Relaxed structures from a DFT study of acetic acid adsorbed on bare rutile SnO2(110)

They can include metastable forms and reference structures, such as a clean host or a free molecule. Learned potentials proposed many of the starting structures, and made any amorphous part.

A slab (2 C, 4 H, 98 O and 48 Sn atoms), relaxed in r2SCAN+rVV10 with the first 72 atoms held:
152
Lattice="11.7086 0 0 4.0184 10.9974 0 0 0 34" pbc="T T F"
O 7.163 0.916 5
O 9.784 2.749 5
O 12.405 4.582 5
O 3.318 6.415 5
O 5.939 8.248 5
O 8.56 10.081 5
Sn 5.852 0 6.164
Sn 8.473 1.833 6.164
Sn 11.095 3.666 6.164
Sn 13.716 5.498 6.164
Sn 4.628 7.331 6.164
Sn 7.25 9.164 6.164
O 9.682 0.104 6.285
O 4.644 1.728 6.286
O 12.303 1.937 6.285
O 7.265 3.561 6.286
O 3.216 3.77 6.285
O 9.886 5.394 6.286
O 5.837 5.603 6.285
O 12.507 7.226 6.286
O 8.458 7.436 6.285
O 3.42 9.059 6.286
O 11.079 9.269 6.285
O 6.041 10.892 6.286
Sn 11.706 0 6.57
Sn 2.619 1.833 6.57
Sn 5.24 3.666 6.57
Sn 7.861 5.498 6.57
Sn 10.482 7.331 6.57
Sn 13.104 9.164 6.57
O 7.163 0.916 7.616
O 9.784 2.749 7.616
O 12.405 4.582 7.616
O 3.318 6.415 7.616
O 5.939 8.248 7.616
O 8.56 10.08 7.616
O 11.706 0 8.556
O 2.619 1.833 8.556
O 5.24 3.666 8.556
O 7.861 5.499 8.556
O 10.482 7.332 8.556
O 13.103 9.165 8.556
Sn 7.163 0.916 9.634
Sn 9.784 2.749 9.634
Sn 12.405 4.582 9.634
Sn 3.317 6.415 9.634
Sn 5.939 8.248 9.634
Sn 8.56 10.081 9.634
O 9.226 0.756 9.745
O 5.099 1.077 9.744
O 11.848 2.589 9.745
O 7.72 2.91 9.744
O 2.76 4.421 9.745
O 10.341 4.743 9.744
O 5.381 6.254 9.745
O 12.962 6.576 9.744
O 8.002 8.087 9.745
O 3.875 8.409 9.744
O 10.623 9.92 9.745
O 6.496 10.242 9.744
Sn 1.308 0.916 9.898
Sn 3.929 2.749 9.898
Sn 6.551 4.582 9.898
Sn 9.172 6.415 9.898
Sn 11.793 8.248 9.898
Sn 14.414 10.081 9.898
O 11.706 0 11.166
O 2.619 1.833 11.166
O 5.24 3.666 11.166
O 7.861 5.498 11.166
O 10.482 7.331 11.166
O 13.104 9.164 11.166
O 7.183 0.919 11.721
O 9.807 2.754 11.739
O 12.391 4.562 11.739
O 3.297 6.418 11.72
O 5.93 8.259 11.716
O 8.552 10.091 11.718
Sn 5.858 0.005 12.977
Sn 8.487 1.845 13.005
Sn 13.7 5.489 13.008
Sn 4.621 7.327 12.974
Sn 7.249 9.165 12.984
O 4.694 1.676 13.117
O 7.299 3.511 13.145
Sn 11.093 3.668 13.08
O 3.186 3.826 13.133
O 5.79 5.662 13.12
O 12.538 7.175 13.137
O 8.413 7.498 13.126
O 11.035 9.329 13.114
O 9.652 0.151 13.167
Sn 2.631 1.839 13.221
O 12.271 1.975 13.185
O 9.915 5.348 13.161
Sn 7.854 5.502 13.245
Sn 10.478 7.335 13.247
O 3.456 9.007 13.155
Sn 13.093 9.159 13.224
O 6.075 10.835 13.159
Sn 15.724 10.993 13.242
Sn 5.243 3.669 13.252
O 7.16 0.903 14.328
O 3.326 6.428 14.326
O 5.934 8.247 14.322
O 8.557 10.087 14.329
O 9.756 2.721 14.369
O 12.44 4.596 14.373
O 2.722 1.803 15.227
O 13.063 9.147 15.239
O 5.242 3.675 15.275
O 7.782 5.566 15.257
O 10.443 7.418 15.26
O 4.041 10.92 15.305
Sn 7.167 0.915 16.31
O 11.841 2.581 16.316
O 10.349 4.734 16.29
Sn 3.309 6.417 16.308
Sn 5.943 8.238 16.299
Sn 8.556 10.091 16.311
Sn 9.792 2.778 16.415
Sn 12.388 4.572 16.427
O 9.198 0.789 16.596
Sn 1.36 0.971 16.552
O 5.133 1.024 16.626
O 7.738 2.837 16.58
O 2.74 4.485 16.585
O 5.329 6.322 16.64
O 13.013 6.546 16.576
O 7.957 8.162 16.629
O 3.913 8.383 16.612
O 10.583 9.978 16.63
Sn 14.345 10.044 16.597
O 6.503 10.197 16.604
Sn 3.942 2.777 16.73
Sn 6.557 4.577 16.719
Sn 9.175 6.401 16.661
Sn 11.774 8.227 16.73
O 2.571 1.845 17.845
O 0.005 0.005 17.881
O 5.25 3.673 17.907
O 7.901 5.471 17.868
O 10.475 7.284 17.881
O 13.113 9.176 17.87
O 10.185 2.974 18.501
O 11.993 4.365 18.498
H 11.365 0.501 18.63
C 11.03 3.757 19.055
C 10.844 4.005 20.516
H 10.208 4.892 20.595
H 10.331 3.174 20.991
H 11.796 4.223 20.992

A slab (2 C, 4 H, 98 O and 48 Sn atoms), relaxed in r2SCAN+rVV10 with the first 72 atoms held:
152
Lattice="11.7086 0 0 4.0184 10.9974 0 0 0 34" pbc="T T F"
O 7.163 0.916 5
O 9.784 2.749 5
O 12.405 4.582 5
O 3.318 6.415 5
O 5.939 8.248 5
O 8.56 10.081 5
Sn 5.852 0 6.164
Sn 8.473 1.833 6.164
Sn 11.095 3.666 6.164
Sn 13.716 5.498 6.164
Sn 4.628 7.331 6.164
Sn 7.25 9.164 6.164
O 9.682 0.104 6.285
O 4.644 1.728 6.286
O 12.303 1.937 6.285
O 7.265 3.561 6.286
O 3.216 3.77 6.285
O 9.886 5.394 6.286
O 5.837 5.603 6.285
O 12.507 7.226 6.286
O 8.458 7.436 6.285
O 3.42 9.059 6.286
O 11.079 9.269 6.285
O 6.041 10.892 6.286
Sn 11.706 0 6.57
Sn 2.619 1.833 6.57
Sn 5.24 3.666 6.57
Sn 7.861 5.498 6.57
Sn 10.482 7.331 6.57
Sn 13.104 9.164 6.57
O 7.163 0.916 7.616
O 9.784 2.749 7.616
O 12.405 4.582 7.616
O 3.318 6.415 7.616
O 5.939 8.248 7.616
O 8.56 10.08 7.616
O 11.706 0 8.556
O 2.619 1.833 8.556
O 5.24 3.666 8.556
O 7.861 5.499 8.556
O 10.482 7.332 8.556
O 13.103 9.165 8.556
Sn 7.163 0.916 9.634
Sn 9.784 2.749 9.634
Sn 12.405 4.582 9.634
Sn 3.317 6.415 9.634
Sn 5.939 8.248 9.634
Sn 8.56 10.081 9.634
O 9.226 0.756 9.745
O 5.099 1.077 9.744
O 11.848 2.589 9.745
O 7.72 2.91 9.744
O 2.76 4.421 9.745
O 10.341 4.743 9.744
O 5.381 6.254 9.745
O 12.962 6.576 9.744
O 8.002 8.087 9.745
O 3.875 8.409 9.744
O 10.623 9.92 9.745
O 6.496 10.242 9.744
Sn 1.308 0.916 9.898
Sn 3.929 2.749 9.898
Sn 6.551 4.582 9.898
Sn 9.172 6.415 9.898
Sn 11.793 8.248 9.898
Sn 14.414 10.081 9.898
O 11.706 0 11.166
O 2.619 1.833 11.166
O 5.24 3.666 11.166
O 7.861 5.498 11.166
O 10.482 7.331 11.166
O 13.104 9.164 11.166
O 7.182 0.919 11.721
O 9.806 2.754 11.739
O 12.391 4.562 11.74
O 3.297 6.418 11.72
O 5.93 8.259 11.717
O 8.552 10.092 11.718
Sn 5.858 0.006 12.978
Sn 8.487 1.845 13.005
Sn 13.7 5.489 13.008
Sn 4.62 7.327 12.974
Sn 7.249 9.165 12.984
O 4.694 1.676 13.118
O 7.299 3.511 13.146
Sn 11.093 3.668 13.08
O 3.186 3.826 13.133
O 5.79 5.662 13.12
O 12.538 7.175 13.137
O 8.413 7.498 13.126
O 11.035 9.329 13.114
O 9.652 0.151 13.167
Sn 2.631 1.839 13.221
O 12.271 1.976 13.185
O 9.915 5.348 13.161
Sn 7.854 5.503 13.245
Sn 10.478 7.335 13.247
O 3.456 9.007 13.155
Sn 13.093 9.159 13.224
O 6.074 10.835 13.159
Sn 15.723 10.994 13.242
Sn 5.243 3.67 13.252
O 7.16 0.903 14.328
O 3.326 6.428 14.327
O 5.935 8.247 14.322
O 8.557 10.087 14.33
O 9.757 2.721 14.368
O 12.44 4.595 14.374
O 2.721 1.803 15.227
O 13.063 9.148 15.239
O 5.242 3.676 15.275
O 7.782 5.567 15.257
O 10.443 7.419 15.26
O 4.04 10.921 15.305
Sn 7.167 0.915 16.31
O 11.84 2.582 16.318
O 10.348 4.734 16.29
Sn 3.309 6.417 16.308
Sn 5.942 8.238 16.299
Sn 8.556 10.092 16.312
Sn 9.791 2.779 16.414
Sn 12.387 4.574 16.428
O 9.198 0.789 16.596
Sn 1.359 0.972 16.552
O 5.133 1.025 16.625
O 7.738 2.838 16.58
O 2.74 4.486 16.587
O 5.328 6.323 16.641
O 13.013 6.547 16.575
O 7.956 8.163 16.631
O 3.913 8.384 16.612
O 10.582 9.978 16.632
Sn 14.345 10.045 16.598
O 6.503 10.198 16.604
Sn 3.942 2.777 16.73
Sn 6.557 4.577 16.72
Sn 9.175 6.401 16.661
Sn 11.774 8.228 16.731
O 2.571 1.844 17.845
O 0.004 0.007 17.882
O 5.25 3.673 17.907
O 7.902 5.47 17.868
O 10.476 7.283 17.881
O 13.112 9.177 17.87
O 10.185 2.973 18.5
O 11.989 4.368 18.499
H 11.357 0.513 18.622
C 11.027 3.759 19.054
C 10.836 4.011 20.514
H 10.2 4.898 20.589
H 10.32 3.181 20.989
H 11.787 4.228 20.993

A slab (96 O and 48 Sn atoms), relaxed in r2SCAN+rVV10 with the first 72 atoms held:
144
Lattice="11.7086 0 0 4.0184 10.9974 0 0 0 30" pbc="T T F"
O 7.163 0.916 5
O 9.784 2.749 5
O 12.405 4.582 5
O 3.318 6.415 5
O 5.939 8.248 5
O 8.56 10.081 5
Sn 5.852 0 6.164
Sn 8.473 1.833 6.164
Sn 11.095 3.666 6.164
Sn 13.716 5.498 6.164
Sn 4.628 7.331 6.164
Sn 7.25 9.164 6.164
O 9.682 0.104 6.285
O 4.644 1.728 6.286
O 12.303 1.937 6.285
O 7.265 3.561 6.286
O 3.216 3.77 6.285
O 9.886 5.394 6.286
O 5.837 5.603 6.285
O 12.507 7.226 6.286
O 8.458 7.436 6.285
O 3.42 9.059 6.286
O 11.079 9.269 6.285
O 6.041 10.892 6.286
Sn 11.706 0 6.57
Sn 2.619 1.833 6.57
Sn 5.24 3.666 6.57
Sn 7.861 5.498 6.57
Sn 10.482 7.331 6.57
Sn 13.104 9.164 6.57
O 7.163 0.916 7.616
O 9.784 2.749 7.616
O 12.405 4.582 7.616
O 3.318 6.415 7.616
O 5.939 8.248 7.616
O 8.56 10.08 7.616
O 11.706 0 8.556
O 2.619 1.833 8.556
O 5.24 3.666 8.556
O 7.861 5.499 8.556
O 10.482 7.332 8.556
O 13.103 9.165 8.556
Sn 7.163 0.916 9.634
Sn 9.784 2.749 9.634
Sn 12.405 4.582 9.634
Sn 3.317 6.415 9.634
Sn 5.939 8.248 9.634
Sn 8.56 10.081 9.634
O 9.226 0.756 9.745
O 5.099 1.077 9.744
O 11.848 2.589 9.745
O 7.72 2.91 9.744
O 2.76 4.421 9.745
O 10.341 4.743 9.744
O 5.381 6.254 9.745
O 12.962 6.576 9.744
O 8.002 8.087 9.745
O 3.875 8.409 9.744
O 10.623 9.92 9.745
O 6.496 10.242 9.744
Sn 1.308 0.916 9.898
Sn 3.929 2.749 9.898
Sn 6.551 4.582 9.898
Sn 9.172 6.415 9.898
Sn 11.793 8.248 9.898
Sn 14.414 10.081 9.898
O 11.706 0 11.166
O 2.619 1.833 11.166
O 5.24 3.666 11.166
O 7.861 5.498 11.166
O 10.482 7.331 11.166
O 13.104 9.164 11.166
O 7.162 0.917 11.718
O 9.784 2.749 11.718
O 12.404 4.583 11.718
O 3.317 6.416 11.718
O 5.938 8.248 11.718
O 8.559 10.081 11.718
Sn 5.852 -0.001 12.986
Sn 8.473 1.833 12.986
Sn 11.094 3.665 12.986
Sn 13.716 5.498 12.986
Sn 4.628 7.331 12.986
Sn 7.249 9.164 12.986
O 9.642 0.161 13.14
O 4.683 1.672 13.14
O 12.264 1.994 13.14
O 7.304 3.504 13.141
O 3.176 3.826 13.14
O 9.925 5.337 13.141
O 5.797 5.659 13.141
O 12.546 7.17 13.14
O 8.418 7.492 13.14
O 3.459 9.003 13.14
O 11.04 9.325 13.14
O 6.08 10.836 13.14
Sn 11.707 -0.001 13.25
Sn 2.619 1.832 13.25
Sn 5.24 3.665 13.25
Sn 13.104 9.164 13.25
Sn 7.862 5.498 13.251
Sn 10.483 7.331 13.25
O 7.162 0.917 14.328
O 9.783 2.75 14.328
O 12.404 4.583 14.328
O 3.317 6.415 14.329
O 5.938 8.248 14.329
O 8.559 10.081 14.329
O 2.621 1.831 15.267
O 5.241 3.664 15.268
O 7.864 5.495 15.268
O 10.484 7.328 15.268
O 13.105 9.162 15.267
O 4.017 10.995 15.267
Sn 7.161 0.918 16.312
Sn 9.783 2.751 16.312
Sn 12.404 4.583 16.312
Sn 3.317 6.416 16.313
Sn 5.938 8.249 16.313
Sn 8.559 10.082 16.313
O 9.186 0.812 16.593
O 5.137 1.022 16.602
O 11.808 2.645 16.592
O 7.758 2.855 16.602
O 2.72 4.478 16.595
O 10.38 4.688 16.605
O 5.342 6.311 16.596
O 13 6.521 16.602
O 7.962 8.143 16.595
O 3.913 8.354 16.602
O 10.584 9.977 16.593
O 6.534 10.186 16.601
Sn 1.308 0.917 16.717
Sn 3.929 2.75 16.718
Sn 6.55 4.583 16.719
Sn 9.171 6.416 16.72
Sn 11.792 8.249 16.718
Sn 14.413 10.082 16.718
O 11.702 0.006 17.883
O 2.616 1.837 17.883
O 5.237 3.67 17.883
O 7.859 5.502 17.885
O 10.477 7.341 17.884
O 13.101 9.168 17.883
